Relaxed point defects in CaTe (Fm-3m)

Each is one defect in a periodic cell, named by the atoms that it adds and removes. Nearby atoms may have rearranged, and its site needn't be the most stable one. Unless it was free, the lattice is the bulk crystal's, which may come from another functional.

One interstitial H atom (Ca16HTe16, net moment 1 μB), relaxed in r2SCAN with the lattice free:
33
Lattice="-6.3813 6.3813 6.3813 -6.3813 -6.3813 6.3813 6.3813 -6.3813 6.3813" pbc="T T T"
Ca -3.156 0.02 3.194
Ca -3.222 -3.268 6.334
Te -6.408 -3.156 6.446
Te -0.001 -3.218 6.384
Ca 3.179 -3.201 6.401
Ca -6.362 0.02 6.401
Te -3.173 -0.047 6.384
Ca 0.019 -0.026 6.355
Ca -3.156 3.134 6.401
Te -6.345 3.2 6.384
Te -0.027 -0.072 9.53
Te -9.492 3.226 9.53
Te -6.345 -6.391 9.555
Ca -3.156 -6.408 9.622
Te 0.036 -6.428 9.593
Te -9.554 -3.181 9.593
Ca -6.362 -3.201 9.622
Te -3.173 -3.218 9.555
Ca 0.019 -3.247 9.576
Ca -9.604 0.04 9.642
Te -6.383 -0.009 9.593
Ca -3.202 -0.026 9.576
Ca -6.316 3.18 9.576
H -11.14 1.577 11.179
Ca -3.156 -3.201 12.736
Ca -12.677 0.04 12.716
Te -3.173 -6.391 12.802
Te -6.345 -3.218 12.802
Te -9.492 -0.072 12.828
Ca -6.316 -0.026 12.782
Te -3.136 -0.009 12.765
Ca -6.296 -3.268 16.023
Te -9.517 -3.218 15.974
